Relaxed structures from a DFT study of atomic N adsorbed on bare Ta(110)

They can include metastable forms and reference structures, such as a clean host or a free molecule. Learned potentials proposed many of the starting structures, and made any amorphous part.

A slab (NTa64), relaxed in rev-vdW-DF2 with the first 32 atoms held:
65
Lattice="11.4314 0 0 -3.8105 10.7776 0 0 0 24.0456" pbc="T T F"
Ta 0.953 1.348 5.009
Ta 3.81 1.348 5.009
Ta 6.669 1.348 5.009
Ta 9.526 1.348 5.009
Ta 0 4.042 5.009
Ta 2.857 4.042 5.009
Ta 5.716 4.042 5.009
Ta 8.573 4.042 5.009
Ta -0.953 6.736 5.009
Ta 1.906 6.736 5.009
Ta 4.763 6.736 5.009
Ta 7.621 6.736 5.009
Ta -1.906 9.43 5.009
Ta 0.953 9.43 5.009
Ta 3.81 9.43 5.009
Ta 6.669 9.43 5.009
Ta 0 0 7.343
Ta 2.857 0 7.343
Ta 5.716 0 7.343
Ta 8.573 0 7.343
Ta -0.953 2.694 7.343
Ta 1.906 2.694 7.343
Ta 4.763 2.694 7.343
Ta 7.621 2.694 7.343
Ta -1.906 5.389 7.343
Ta 0.953 5.389 7.343
Ta 3.81 5.389 7.343
Ta 6.669 5.389 7.343
Ta -2.857 8.083 7.343
Ta 0 8.083 7.343
Ta 2.857 8.083 7.343
Ta 5.716 8.083 7.343
Ta -0.04 3.986 9.622
Ta 3.85 9.486 9.623
Ta 0.961 1.322 9.654
Ta 3.81 1.348 9.673
Ta 9.525 1.348 9.653
Ta 6.659 1.373 9.654
Ta 2.83 4.036 9.678
Ta 8.547 4.042 9.654
Ta 5.687 4.062 9.672
Ta -0.948 6.708 9.679
Ta 1.906 6.736 9.728
Ta 7.621 6.736 9.673
Ta 4.759 6.764 9.678
Ta -1.877 9.41 9.672
Ta 0.981 9.436 9.68
Ta 6.695 9.431 9.654
Ta 8.607 0.049 11.914
Ta 5.678 0.086 11.915
Ta 1.942 2.607 11.915
Ta 10.443 2.647 11.914
Ta 4.777 2.724 11.925
Ta 7.584 2.721 11.915
Ta 6.645 5.365 11.925
Ta 9.433 5.394 11.915
Ta 3.708 5.461 11.883
Ta 0.102 8.011 11.882
Ta -2.836 8.105 11.924
Ta 5.81 8.08 11.915
Ta -0.966 10.75 11.924
Ta -3.774 10.752 11.915
Ta 0.741 5.088 11.998
Ta 3.071 8.383 11.998
N 1.905 6.736 12.153

A slab (NTa64), relaxed in vdW-DF2 with the first 32 atoms held:
65
Lattice="11.7143 0 0 -3.9048 11.0444 0 0 0 24.6408" pbc="T T F"
Ta 0.976 1.381 5.133
Ta 3.905 1.381 5.133
Ta 6.834 1.381 5.133
Ta 9.762 1.381 5.133
Ta 0 4.142 5.133
Ta 2.928 4.142 5.133
Ta 5.857 4.142 5.133
Ta 8.786 4.142 5.133
Ta -0.976 6.902 5.133
Ta 1.953 6.902 5.133
Ta 4.881 6.902 5.133
Ta 7.809 6.902 5.133
Ta -1.953 9.663 5.133
Ta 0.976 9.663 5.133
Ta 3.905 9.663 5.133
Ta 6.834 9.663 5.133
Ta 0 0 7.525
Ta 2.928 0 7.525
Ta 5.857 0 7.525
Ta 8.786 0 7.525
Ta -0.976 2.761 7.525
Ta 1.953 2.761 7.525
Ta 4.881 2.761 7.525
Ta 7.809 2.761 7.525
Ta -1.953 5.523 7.525
Ta 0.976 5.523 7.525
Ta 3.905 5.523 7.525
Ta 6.834 5.523 7.525
Ta -2.928 8.283 7.525
Ta 0 8.283 7.525
Ta 2.928 8.283 7.525
Ta 5.857 8.283 7.525
Ta 0.984 1.355 9.894
Ta 3.905 1.381 9.916
Ta 6.824 1.406 9.894
Ta 9.761 1.381 9.898
Ta -0.037 4.09 9.863
Ta 2.902 4.136 9.916
Ta 8.759 4.141 9.894
Ta 5.828 4.163 9.908
Ta -0.972 6.875 9.917
Ta 1.953 6.903 9.943
Ta 4.877 6.93 9.916
Ta 7.809 6.903 9.916
Ta -1.924 9.643 9.908
Ta 1.004 9.669 9.917
Ta 3.942 9.716 9.863
Ta 6.86 9.665 9.894
Ta 8.805 0.029 12.203
Ta 5.819 0.087 12.204
Ta 1.989 2.672 12.204
Ta 10.717 2.733 12.203
Ta 4.898 2.804 12.215
Ta 7.775 2.786 12.205
Ta 6.799 5.491 12.215
Ta 9.667 5.527 12.204
Ta 3.81 5.589 12.163
Ta 0.094 8.217 12.162
Ta -2.895 8.313 12.214
Ta 5.954 8.28 12.204
Ta -3.87 11.02 12.205
Ta -0.992 11.003 12.214
Ta 0.767 5.225 12.298
Ta 3.139 8.579 12.298
N 1.953 6.903 12.464

A slab (NTa64), relaxed in RPBE with the first 32 atoms held:
65
Lattice="11.5683 0 0 -3.8561 10.9067 0 0 0 24.3336" pbc="T T F"
Ta 0.964 1.364 5.069
Ta 3.856 1.364 5.069
Ta 6.748 1.364 5.069
Ta 9.64 1.364 5.069
Ta 0 4.09 5.069
Ta 2.892 4.09 5.069
Ta 5.784 4.09 5.069
Ta 8.676 4.09 5.069
Ta -0.964 6.816 5.069
Ta 1.928 6.816 5.069
Ta 4.82 6.816 5.069
Ta 7.712 6.816 5.069
Ta -1.928 9.543 5.069
Ta 0.964 9.543 5.069
Ta 3.856 9.543 5.069
Ta 6.748 9.543 5.069
Ta 0 0 7.431
Ta 2.892 0 7.431
Ta 5.784 0 7.431
Ta 8.676 0 7.431
Ta -0.964 2.726 7.431
Ta 1.928 2.726 7.431
Ta 4.82 2.726 7.431
Ta 7.712 2.726 7.431
Ta -1.928 5.454 7.431
Ta 0.964 5.454 7.431
Ta 3.856 5.454 7.431
Ta 6.748 5.454 7.431
Ta -2.892 8.18 7.431
Ta 0 8.18 7.431
Ta 2.892 8.18 7.431
Ta 5.784 8.18 7.431
Ta -0.04 4.034 9.734
Ta 3.896 9.6 9.734
Ta 0.973 1.336 9.77
Ta 3.856 1.364 9.791
Ta 6.738 1.391 9.77
Ta 9.639 1.364 9.77
Ta 2.863 4.084 9.794
Ta 5.754 4.111 9.785
Ta 8.647 4.09 9.77
Ta -0.959 6.787 9.795
Ta 1.928 6.817 9.845
Ta 4.816 6.846 9.794
Ta 7.712 6.817 9.791
Ta -1.899 9.523 9.785
Ta 0.993 9.549 9.795
Ta 6.776 9.544 9.77
Ta 8.703 0.04 12.046
Ta 5.749 0.086 12.049
Ta 1.962 2.639 12.049
Ta 10.575 2.688 12.046
Ta 7.671 2.756 12.05
Ta 3.745 5.532 12.016
Ta 9.547 5.457 12.049
Ta 0.111 8.102 12.015
Ta 5.878 8.179 12.049
Ta -3.816 10.878 12.05
Ta 4.834 2.763 12.059
Ta 0.757 5.16 12.126
Ta 6.719 5.428 12.059
Ta -2.864 8.204 12.058
Ta 3.1 8.473 12.126
Ta -0.977 10.872 12.058
N 1.928 6.817 12.326
